Relaxed structures from a DFT study of these cases:
- an O vacancy with added N near the interface of amorphous Al2O3 on amorphous InGaZnO4
- an O vacancy near the interface of amorphous Al2O3 on amorphous InGaZnO4

They can include metastable forms and reference structures, such as a clean host or a free molecule. Learned potentials proposed many of the starting structures, and made any amorphous part.

A periodic cell (Al52Ga20In20NO157Zn20, charge +3, net moment 2 μB), relaxed in r2SCAN:
270
Lattice="11 0 0 0 11 0 0 0 25.6374" pbc="T T T"
Ga 8.29 3.732 0.11
O 7.603 9.472 0.203
O 0.3 9.902 0.233
In 2.625 3.973 0.501
Zn 3.533 0.552 0.694
O 5.744 7.194 0.667
Zn 6.873 0.15 0.767
In 9.437 9.094 1.042
Ga 5.719 5.306 1.092
In 3.628 7.54 1.087
O 1.443 7.728 1.142
O 5.829 3.22 1.173
O 9.02 5.217 1.165
In 0.039 6.149 1.222
O 3.871 5.404 1.339
Zn 0.123 2.881 1.615
O 9.165 3.016 1.62
O 3.356 9.831 1.623
O 0.289 0.968 1.696
O 3.032 2.206 1.661
Zn 1.481 9.646 1.833
O 0.975 4.473 2.211
O 5.782 0.289 2.403
O 8.761 10.614 2.437
O 9.655 7.519 2.514
Ga 5.83 2.133 2.589
O 6.418 5.56 2.873
Zn 8.44 5.863 3.024
Ga 10.339 0.282 3.097
O 4.319 7.714 3.108
Ga 2.863 2.038 3.469
O 0.391 9.729 3.475
In 4.263 9.897 3.529
Zn 8.906 2.913 3.569
O 7.249 2.066 3.748
O 1.046 6.709 3.688
O 4.622 2.693 3.907
Zn 4.993 4.721 3.97
Ga 1.364 4.875 4.002
Ga 10.735 7.979 3.962
In 7.358 10.93 4.136
O 2.907 0.384 4.216
Zn 2.864 7.133 4.244
O 9.388 4.594 4.278
In 6.025 7.347 4.33
O 1.659 3.021 4.401
O 10.136 1.494 4.466
O 6.006 9.412 4.536
O 3.224 5.212 4.605
O 7.941 6.925 4.97
Zn 1.578 10.188 5.026
O 2.935 8.833 5.128
O 8.786 10.094 5.445
Ga 5.668 2.464 5.548
O 6.177 4.246 5.525
Zn 0.153 2.979 5.679
O 10.671 8.156 5.758
O 6.573 0.952 5.931
O 0.87 4.93 5.924
In 8.26 5.017 5.951
O 5.075 6.822 6.173
In 2.802 4.11 6.444
In 9.772 0.581 6.455
In 8.681 8.279 6.58
O 4.125 2.389 6.652
Zn 0.279 6.555 6.725
O 0.829 10.779 6.727
In 3.848 8.284 6.932
O 9.716 2.664 7.011
Zn 2.721 0.927 7.07
O 1.511 2.566 7.211
O 9.393 6.32 7.338
O 4.14 10.387 7.306
Zn 5.661 5.419 7.42
O 1.729 7.679 7.6
In 6.304 10.822 7.622
O 7.399 4.471 7.791
O 7.023 8.832 7.753
Ga 0.787 9.287 7.852
O 8.379 0.457 8.076
O 3.999 4.548 8.157
In 8.035 2.578 8.45
O 10.068 9.042 8.53
Ga 4.35 2.656 8.625
O 6.041 1.874 8.688
In 0.212 3.083 8.769
Zn 8.543 5.581 8.965
O 4.179 8.296 9.039
O 3.283 1.097 9.095
Ga 3.858 10.183 9.224
O 1.914 9.729 9.344
O 5.905 6.078 9.4
O 10.892 1.166 9.52
O 9.399 3.88 9.579
Zn 2.168 7.629 9.586
In 6.295 8.161 9.603
O 5.696 10.349 9.835
In 9.317 10.923 9.861
Zn 1.584 0.515 10.02
O 1.565 3.942 10.079
Ga 4.428 5.222 10.143
Ga 9.921 7.918 10.097
O 8.258 7.099 10.158
O 0.395 6.918 10.348
O 4.348 3.353 10.419
Zn 6.151 1.204 10.562
O 8.104 1.548 10.573
O 3.058 6.402 10.751
O 9.773 9.422 11.176
Ga 2.718 3.023 11.267
In 9.081 3.088 11.557
In 1.103 5.381 11.625
Zn 7.055 6.092 11.588
O 2.09 1.355 11.651
O 3.557 9.261 11.809
O 5.159 5.641 11.939
Ga 4.27 7.363 11.966
O 6.128 8.035 11.991
O 5.293 1.26 12.256
O 10.868 3.53 12.35
O 8.104 4.72 12.373
Zn 4.897 10.417 12.463
O 2.612 4.162 12.699
Ga 10.024 9.386 13.023
Ga 1.067 1.061 13.102
O 10.332 0.252 13.177
Ga 2.459 9.052 13.361
Zn 4.277 4.725 13.457
O 3.301 7.313 13.502
O 0.619 8.465 13.503
O 7.959 2.213 13.642
O 0.361 5.713 13.601
Ga 6.084 2.031 13.682
Ga 6.835 8.431 13.744
O 8.637 8.417 13.667
O 2.02 10.784 13.931
O 5.965 3.831 14.014
Al 7.805 4.153 14.025
O 6.138 10.139 13.98
Al 0.105 4.024 14.092
O 0.751 2.312 14.387
Al 0.607 7.074 14.662
In 9.629 1.453 14.772
O 9.456 3.761 14.899
O 7.565 5.644 15.02
O 5.824 7.585 15.223
O 3.279 9.169 15.169
O 4.188 5.66 15.334
Al 3.712 7.449 15.327
O 5.433 1.442 15.369
Al 6.06 10.812 15.588
O 2.01 6.746 15.659
Al 2.14 10.405 15.706
O 3.114 3.375 15.771
Al 5.9 5.685 15.795
O 10.299 7.317 15.81
O 9.031 10.59 15.815
O 0.743 4.262 15.937
Al 1.452 2.518 16.112
Al 2.499 5.047 16.053
Al 8.721 6.536 16.078
N 7.844 0.08 16.314
O 2.299 1.008 16.337
O 0.561 9.697 16.318
Al 4.649 2.754 16.395
O 8.212 8.216 16.5
Al 9.867 8.986 16.509
O 10.607 1.946 16.623
O 5.81 4.079 16.728
Al 9.844 3.616 16.754
O 5.547 9.71 16.822
Al 6.517 8.16 16.959
O 8.959 5.153 17.207
O 8.099 2.791 17.256
O 4 7.616 17.322
O 6.658 6.335 17.398
Al 7.3 4.346 17.637
O 2.807 10.163 17.675
O 2.53 5.205 17.829
Al 7.926 1.179 17.899
O 4.345 1.946 17.92
Al 4.233 9.258 17.892
Al 1.089 9.615 18.045
O 1.604 2.615 18.077
Al 2.692 1.08 18.162
Al 2.757 6.855 18.356
O 10.18 9.114 18.421
O 10.365 3.542 18.544
O 1.4 7.969 18.542
Al 10.937 1.806 18.646
O 6.499 0.523 18.675
Al 1.218 4.311 18.706
O 6.731 8.473 18.745
O 0.922 0.209 18.822
O 9.368 0.828 18.813
O 0.17 5.748 18.915
Al 7.24 6.775 19.17
Al 9.495 5.057 19.268
O 8.99 6.855 19.34
Al 10.752 7.427 19.273
O 7.517 4.745 19.354
Al 5.135 1.512 19.479
O 4.579 9.35 19.667
Al 9.512 10.289 19.651
Al 6.406 9.949 19.828
O 3.404 0.877 19.889
O 3.485 6.733 19.967
O 6.001 2.825 20.43
O 1.937 4.243 20.377
O 5.987 6.391 20.38
O 0.499 1.915 20.451
O 8.035 10.141 20.513
Al 1.004 0.196 20.724
Al 6.181 4.637 20.805
Al 4.877 7.76 20.764
O 2.099 9.764 20.849
O 5.637 0.366 20.93
O 9.805 4.694 20.98
O 0.167 7.488 20.986
Al 3.781 10.457 20.979
Al 2.994 5.478 21.105
O 10.498 10.313 21.054
Al 1.331 2.999 21.501
O 6.228 8.794 21.488
O 4.42 4.566 21.672
Al 6.601 1.72 21.772
Al 0.102 5.789 21.838
Al 1.705 8.171 21.78
O 3.648 8.271 22.012
Al 7.645 9.581 22.146
O 1.87 6.299 22.183
O 8.265 2.3 22.26
O 7.216 4.827 22.312
Al 8.897 4.146 22.416
O 1.012 0.45 22.541
O 2.723 2.428 22.502
O 0.506 4.001 22.654
O 3.898 10.931 22.78
Al 4.164 3.342 22.927
Al 10.647 10.198 22.859
O 9.107 9.051 22.985
O 7.126 0.102 23.101
O 5.622 2.337 23.142
O 9.857 5.988 23.087
Al 2.481 0.838 23.321
O 0.801 8.834 23.284
O 5.071 6.474 23.597
Al 4.18 7.936 23.64
Al 6.61 5.765 23.696
Al 8.486 1.357 23.78
Al 9.329 7.459 23.786
Al 5.389 10.852 23.751
O 9.968 0.444 24.158
O 9.329 3.675 24.178
O 7.628 7.147 24.211
O 5.41 9.143 24.242
Al 0.109 3.95 24.335
O 4.084 3.459 24.691
O 2.874 8.07 24.781
O 2.145 0.532 24.98
Al 1.085 8.386 25.022
Al 5.708 2.616 25.053
O 6.698 4.624 25.099
O 7.539 1.948 25.198
Al 6.588 8.209 25.188
O 5.223 0.793 25.267
O 0.544 2.553 25.311
O 1.027 5.133 25.255
O 10.295 7.636 25.274
Al 0.411 0.732 25.462

A periodic cell (Al52Ga20In20NO157Zn20, charge -1), relaxed in r2SCAN:
270
Lattice="11 0 0 0 11 0 0 0 25.6374" pbc="T T T"
O 7.595 9.486 0.249
Ga 8.296 3.742 0.324
O 0.297 9.925 0.259
In 2.582 3.948 0.5
Zn 6.9 0.247 0.629
Zn 3.605 0.525 0.695
O 5.733 7.184 0.67
Ga 5.71 5.298 1.095
O 8.985 5.316 1.09
In 3.599 7.513 1.08
O 1.406 7.712 1.124
In 9.431 9.095 1.1
O 5.889 3.227 1.186
In 10.962 6.14 1.159
O 3.853 5.389 1.318
O 3.107 2.204 1.624
O 9.076 2.649 1.616
O 3.379 9.767 1.565
Zn 10.977 2.885 1.654
O 0.427 0.971 1.766
Zn 1.509 9.633 1.841
O 5.721 0.292 2.22
O 0.936 4.459 2.174
O 9.691 7.507 2.546
Ga 5.837 2.081 2.57
O 8.872 10.534 2.587
O 6.428 5.541 2.881
Zn 8.479 5.771 2.959
O 4.376 7.695 3.089
Ga 10.449 0.287 3.156
Ga 2.892 1.999 3.418
In 4.39 9.877 3.433
Zn 8.87 2.808 3.534
O 0.474 9.694 3.506
O 1.149 6.702 3.685
O 7.187 1.975 3.825
O 4.639 2.655 3.888
Zn 5.046 4.667 4.01
Ga 1.384 4.851 3.953
Ga 10.811 7.936 3.965
O 2.974 0.316 4.091
O 1.677 2.971 4.344
O 9.337 4.506 4.255
Zn 2.964 7.099 4.29
In 6.107 7.324 4.307
In 7.569 10.906 4.322
O 6.167 9.396 4.382
O 10.115 1.444 4.532
O 3.247 5.156 4.555
Zn 1.71 10.136 5.008
O 7.98 6.885 5.054
O 3.081 8.809 5.144
Ga 5.717 2.354 5.523
O 6.21 4.154 5.546
Zn 0.1 2.879 5.619
O 8.901 10.109 5.729
O 0.843 4.849 5.845
O 10.72 8.056 5.755
O 6.619 0.863 6.023
In 8.298 4.954 5.981
O 5.106 6.775 6.113
In 2.783 3.973 6.33
O 4.115 2.257 6.555
Zn 0.333 6.468 6.724
In 8.759 8.209 6.682
O 0.981 10.673 6.72
In 9.928 0.494 6.88
In 3.959 8.247 6.969
Zn 2.741 0.851 7.092
O 1.47 2.487 7.142
O 9.687 2.622 7.056
Zn 5.644 5.343 7.387
O 9.463 6.213 7.389
O 4.194 10.337 7.367
O 1.832 7.577 7.588
O 7.423 4.428 7.82
O 7.023 8.752 7.806
Ga 0.891 9.182 7.845
In 6.38 10.787 7.762
O 3.968 4.457 7.988
O 8.396 0.377 8.37
O 10.166 8.88 8.434
In 8.028 2.546 8.543
Ga 4.348 2.676 8.534
O 6.01 1.869 8.639
In 0.231 3.057 8.752
Zn 8.565 5.491 9.028
O 10.912 0.976 9.134
O 3.286 1.133 9.081
O 4.201 8.263 9.092
O 5.891 6.064 9.279
O 1.942 9.701 9.348
Ga 3.857 10.155 9.275
Zn 2.249 7.514 9.576
O 9.463 3.808 9.656
In 6.315 8.103 9.673
O 5.661 10.377 9.883
Zn 1.571 0.524 9.976
O 1.621 3.91 10.022
Ga 9.979 7.896 10.027
O 8.308 7.043 10.188
In 9.364 0.161 10.322
O 0.46 6.887 10.348
O 4.473 3.381 10.382
Ga 4.675 5.244 10.355
Zn 5.999 1.321 10.566
O 7.912 1.713 10.614
O 3.174 6.346 10.794
Ga 2.808 3.016 11.186
O 9.717 9.311 11.202
O 2.121 1.381 11.587
In 9.163 2.975 11.711
In 1.151 5.338 11.656
O 3.424 9.336 11.789
O 5.41 5.856 12.032
Zn 7.497 6.322 11.961
Ga 4.231 7.466 11.974
O 5.925 8.399 11.973
O 10.152 1.01 12.117
O 5.222 1.17 12.293
O 10.992 3.619 12.336
O 8.145 4.62 12.448
Zn 5.066 10.264 12.371
O 2.768 4.175 12.6
Ga 0.825 1.232 12.868
Ga 9.814 8.87 13.007
O 8.302 7.718 13.204
O 0.559 8.241 13.329
Ga 2.274 9.107 13.257
Zn 4.357 4.79 13.43
O 3.248 7.36 13.486
O 0.429 5.64 13.646
Ga 6.045 1.933 13.706
O 7.909 2.181 13.696
Ga 6.712 8.396 13.83
O 1.476 10.754 13.775
O 5.899 3.747 14
Al 0.006 3.987 14.125
Al 7.733 4.085 14.075
O 6.282 10.153 14.084
O 9.511 10.066 14.309
O 0.516 2.216 14.388
Al 0.563 7.028 14.66
In 9.36 1.151 14.906
O 9.375 3.827 14.924
O 7.412 5.603 15.042
O 2.953 9.221 15.097
O 5.636 7.587 15.215
O 4.09 5.66 15.311
Al 3.584 7.508 15.295
O 5.517 1.412 15.439
Al 1.776 10.466 15.54
O 10.134 7.394 15.576
O 1.935 6.742 15.698
Al 6.382 10.858 15.728
O 3.063 3.327 15.753
Al 5.779 5.704 15.841
O 0.714 4.232 15.913
Al 2.454 5.01 16.024
Al 8.652 6.548 15.979
Al 9.443 9.407 15.992
Al 1.337 2.486 16.091
O 8.014 8.247 16.206
N 8.166 0.014 16.321
O 2.184 0.975 16.275
O 0.261 9.851 16.343
Al 4.616 2.711 16.368
O 10.539 1.949 16.665
Al 9.731 3.593 16.739
O 5.718 4.093 16.761
O 5.488 9.753 16.788
Al 6.404 8.192 16.938
O 8.891 5.2 17.188
O 8.046 2.812 17.264
O 3.912 7.686 17.264
O 6.558 6.383 17.399
Al 7.243 4.348 17.628
O 2.659 10.185 17.729
Al 7.969 1.112 17.793
O 2.478 5.221 17.804
Al 4.122 9.346 17.817
O 4.273 1.912 17.891
Al 0.872 9.648 18.026
Al 2.601 1.054 18.133
O 1.555 2.626 18.063
Al 2.658 6.902 18.284
O 10.326 3.601 18.527
O 1.309 8 18.479
O 6.487 0.554 18.626
Al 10.876 1.848 18.654
Al 1.161 4.337 18.681
O 6.727 8.508 18.704
O 10.154 9.169 18.655
O 0.837 0.254 18.849
O 9.306 0.944 18.926
O 0.135 5.802 18.941
Al 7.183 6.804 19.145
Al 9.457 5.106 19.233
O 7.459 4.772 19.339
O 8.925 6.871 19.336
Al 10.674 7.507 19.278
Al 5.113 1.535 19.439
O 4.534 9.376 19.612
Al 9.471 10.384 19.72
Al 6.372 9.993 19.758
O 3.323 0.93 19.883
O 3.411 6.779 19.902
O 5.92 6.412 20.346
O 5.974 2.831 20.438
O 1.901 4.271 20.359
O 0.468 1.969 20.466
O 7.967 10.182 20.518
Al 0.967 0.243 20.735
Al 4.818 7.799 20.707
Al 6.145 4.652 20.786
O 5.558 0.381 20.86
O 2.061 9.796 20.873
Al 3.749 10.517 20.925
O 9.763 4.749 20.96
O 0.1 7.527 21.012
Al 2.949 5.527 21.054
O 10.429 10.44 21.145
Al 1.325 3.032 21.499
O 6.17 8.796 21.464
O 4.374 4.618 21.638
Al 6.592 1.683 21.802
Al 0.049 5.824 21.816
Al 1.657 8.209 21.78
O 3.605 8.227 22.006
Al 7.574 9.62 22.135
O 8.265 2.359 22.249
O 1.814 6.309 22.159
O 7.189 4.881 22.301
Al 8.87 4.21 22.396
O 2.712 2.485 22.523
O 1.012 0.51 22.564
O 0.443 4.002 22.646
O 3.867 10.941 22.747
Al 4.155 3.414 22.922
Al 10.611 10.277 22.908
O 6.978 0.117 22.995
O 9.046 9.098 23.007
O 5.627 2.45 23.112
O 9.793 5.969 23.108
Al 2.488 0.877 23.327
O 0.765 8.885 23.295
O 5.029 6.437 23.637
Al 4.155 7.91 23.631
Al 6.587 5.769 23.721
Al 5.348 10.826 23.718
Al 9.283 7.489 23.78
Al 8.713 1.738 23.868
O 10.002 0.547 24.213
O 9.319 3.552 24.206
O 7.586 7.175 24.206
Al 0.106 3.944 24.338
O 5.374 9.128 24.258
O 4.077 3.506 24.692
O 2.84 8.054 24.763
O 2.175 0.548 24.99
Al 5.727 2.669 25.011
Al 1.058 8.406 25.022
O 6.704 4.607 25.097
O 5.194 0.836 25.176
O 7.508 1.957 25.172
O 1.01 5.156 25.214
O 10.269 7.685 25.249
Al 6.574 8.231 25.218
O 0.589 2.586 25.357
Al 0.468 0.754 25.529

A periodic cell (Al52Ga20In20NO157Zn20, net moment 1 μB), relaxed in r2SCAN:
270
Lattice="11 0 0 0 11 0 0 0 25.6374" pbc="T T T"
O 7.601 9.492 0.244
Ga 8.309 3.754 0.329
O 0.303 9.933 0.254
In 2.586 3.963 0.498
Zn 6.943 0.259 0.681
Zn 3.576 0.549 0.704
O 5.731 7.186 0.66
Ga 5.712 5.304 1.091
O 8.99 5.332 1.089
In 3.605 7.522 1.091
O 1.419 7.729 1.14
In 9.439 9.105 1.085
O 5.883 3.241 1.187
In 10.972 6.153 1.174
O 3.858 5.396 1.324
O 3.106 2.219 1.639
O 9.088 2.665 1.629
O 3.373 9.809 1.593
Zn 10.989 2.902 1.657
O 0.421 0.982 1.767
Zn 1.498 9.649 1.854
O 0.944 4.478 2.176
O 5.82 0.293 2.327
O 9.673 7.535 2.543
O 8.835 10.582 2.532
Ga 5.829 2.113 2.579
O 6.423 5.561 2.875
Zn 8.472 5.8 2.951
Ga 10.409 0.309 3.137
O 4.349 7.708 3.094
Ga 2.876 2.029 3.435
Zn 8.874 2.852 3.54
O 0.432 9.721 3.502
In 4.327 9.889 3.482
O 1.097 6.718 3.697
O 7.178 2.062 3.842
O 4.626 2.685 3.89
Zn 5.019 4.699 3.99
Ga 1.356 4.871 3.966
Ga 10.77 7.967 3.978
O 2.94 0.358 4.142
In 7.459 10.926 4.22
O 1.648 2.998 4.346
O 9.359 4.546 4.253
Zn 2.92 7.118 4.275
In 6.088 7.339 4.301
O 10.106 1.451 4.543
O 6.083 9.407 4.456
O 3.224 5.183 4.554
O 7.97 6.917 5.033
Zn 1.642 10.179 5.024
O 3.006 8.836 5.125
Ga 5.745 2.409 5.511
O 6.198 4.219 5.534
Zn 0.122 2.912 5.641
O 8.805 10.088 5.621
O 10.701 8.111 5.772
O 0.845 4.883 5.873
O 6.654 0.914 6.006
In 8.295 4.997 5.964
O 5.08 6.809 6.103
In 2.792 4.032 6.351
O 4.141 2.316 6.55
In 9.816 0.523 6.686
Zn 0.313 6.508 6.73
In 8.729 8.237 6.675
O 0.883 10.733 6.723
In 3.923 8.282 6.934
Zn 2.75 0.904 7.054
O 9.723 2.629 7.059
O 1.497 2.515 7.151
O 4.189 10.385 7.298
Zn 5.652 5.379 7.358
O 9.436 6.258 7.383
O 1.799 7.627 7.58
In 6.402 10.823 7.73
O 7.433 4.44 7.797
O 7.026 8.797 7.818
Ga 0.835 9.227 7.832
O 3.986 4.503 8.005
O 8.448 0.413 8.344
In 8.068 2.573 8.521
Ga 4.378 2.708 8.511
O 10.137 8.907 8.481
O 6.05 1.9 8.612
In 0.253 3.075 8.761
Zn 8.52 5.547 9.018
O 4.195 8.311 9.049
O 3.308 1.168 9.061
O 5.927 6.095 9.249
Ga 3.862 10.206 9.188
O 1.946 9.745 9.294
O 10.93 1.103 9.406
O 9.469 3.866 9.636
Zn 2.24 7.582 9.561
In 6.294 8.135 9.666
O 5.641 10.432 9.857
Zn 1.628 0.528 9.998
O 1.679 3.899 10.01
Ga 9.978 7.925 10.073
O 8.31 7.074 10.229
Ga 4.69 5.268 10.304
In 9.355 0.185 10.352
O 4.524 3.4 10.359
O 0.476 6.94 10.392
Zn 6.009 1.378 10.527
O 7.946 1.733 10.635
O 3.174 6.351 10.72
Ga 2.875 3.003 11.183
O 9.716 9.37 11.256
O 2.19 1.365 11.619
In 1.212 5.323 11.598
In 9.186 3.047 11.662
O 3.317 9.315 11.771
Ga 4.162 7.47 11.943
O 5.828 8.456 11.876
O 5.402 5.905 11.994
Zn 7.485 6.333 11.982
O 5.146 1.232 12.208
Zn 4.941 10.325 12.217
O 0.04 3.541 12.288
O 10.079 0.975 12.436
O 8.161 4.634 12.468
O 2.807 4.183 12.574
Ga 0.892 1.239 12.876
Ga 9.704 8.973 13.065
O 8.21 7.838 13.207
Ga 2.207 9.073 13.253
Zn 4.355 4.876 13.436
O 3.099 7.293 13.418
O 0.427 8.287 13.435
Ga 5.93 2.02 13.626
O 0.443 5.585 13.565
Ga 6.543 8.425 13.723
O 7.79 2.136 13.784
O 1.459 10.73 13.818
O 5.892 3.811 13.93
O 6.116 10.202 13.971
Al 0.042 3.953 14.086
Al 7.717 4.081 14.091
O 0.683 2.263 14.373
Al 0.553 6.931 14.603
O 9.457 10.056 14.572
In 9.479 1.209 14.655
O 9.398 3.722 14.845
O 5.534 7.514 14.955
O 3.051 9.202 15.036
O 7.434 5.59 15.069
Al 3.592 7.464 15.237
O 5.239 1.501 15.315
O 4.067 5.637 15.329
Al 5.947 10.932 15.545
O 10.117 7.199 15.569
Al 1.889 10.411 15.557
O 1.902 6.723 15.667
O 3.009 3.338 15.782
O 0.65 4.202 15.947
Al 5.784 5.86 15.862
Al 9.882 8.958 15.931
Al 2.422 5.015 16.039
Al 1.372 2.458 16.084
Al 8.509 6.526 16.182
O 2.206 0.927 16.3
Al 4.569 2.803 16.404
O 8.258 8.328 16.408
O 0.457 9.645 16.37
N 7.622 0.004 16.474
O 10.466 1.836 16.551
Al 9.774 3.557 16.685
O 5.688 4.155 16.768
O 5.433 9.763 16.767
O 8.022 2.828 17.215
O 8.983 5.126 17.205
O 3.873 7.578 17.244
Al 7.114 9.334 17.199
O 6.809 6.331 17.363
Al 7.244 4.396 17.602
O 2.455 5.168 17.817
Al 4.175 9.185 17.833
O 2.742 10.113 17.754
Al 7.932 1.217 17.855
O 4.291 1.912 17.907
O 1.538 2.559 18.037
Al 2.632 0.994 18.134
Al 0.977 9.574 18.099
Al 2.682 6.827 18.318
O 10.335 3.508 18.506
O 1.336 7.919 18.548
O 6.505 0.527 18.697
Al 10.897 1.784 18.658
Al 1.149 4.274 18.689
O 10.198 9.133 18.676
O 0.879 0.209 18.837
O 6.951 8.696 18.797
O 9.321 0.862 18.861
O 0.135 5.729 18.986
Al 7.223 6.895 19.048
Al 9.442 5.033 19.224
O 7.501 4.673 19.345
O 8.948 6.832 19.301
Al 10.688 7.443 19.308
Al 5.082 1.527 19.481
O 4.602 9.298 19.633
Al 9.477 10.339 19.751
O 3.334 0.868 19.893
O 3.455 6.728 19.925
Al 6.384 10.005 19.958
O 5.989 6.441 20.258
O 1.929 4.209 20.353
O 0.479 1.927 20.457
O 5.976 2.801 20.459
O 8 10.297 20.647
Al 0.998 0.211 20.733
Al 6.206 4.651 20.74
Al 4.848 7.751 20.745
O 5.545 0.37 20.908
O 2.063 9.744 20.851
O 9.768 4.71 20.964
O 0.085 7.494 21.043
Al 3.746 10.443 20.958
Al 2.964 5.473 21.053
O 10.471 10.401 21.147
Al 1.332 2.991 21.505
O 6.227 8.794 21.495
O 4.418 4.613 21.624
Al 6.605 1.678 21.835
Al 0.057 5.783 21.816
Al 1.656 8.172 21.788
O 3.632 8.252 22.008
O 1.835 6.284 22.141
Al 7.612 9.63 22.231
O 8.271 2.351 22.266
O 7.199 4.885 22.288
Al 8.87 4.197 22.403
O 2.742 2.477 22.515
O 1.046 0.5 22.55
O 0.467 3.983 22.648
O 3.876 10.921 22.775
Al 4.181 3.417 22.919
Al 10.645 10.27 22.918
O 9.091 9.093 23.049
O 6.98 0.121 23.055
O 5.634 2.432 23.139
O 9.81 5.94 23.12
Al 2.509 0.882 23.333
O 0.797 8.876 23.299
O 5.049 6.454 23.591
Al 4.168 7.922 23.641
Al 6.599 5.771 23.712
Al 9.309 7.465 23.793
Al 5.348 10.837 23.77
Al 8.723 1.739 23.888
O 10.026 0.555 24.207
O 9.327 3.549 24.213
O 7.601 7.177 24.203
Al 0.112 3.959 24.34
O 5.385 9.13 24.271
O 4.084 3.516 24.691
O 2.856 8.053 24.774
O 2.172 0.561 24.991
Al 5.732 2.673 25.029
Al 1.074 8.407 25.033
O 6.711 4.612 25.093
O 5.2 0.839 25.235
O 7.519 1.962 25.195
O 1.016 5.173 25.216
Al 6.588 8.23 25.223
O 10.293 7.678 25.256
O 0.597 2.601 25.363
Al 0.468 0.768 25.532
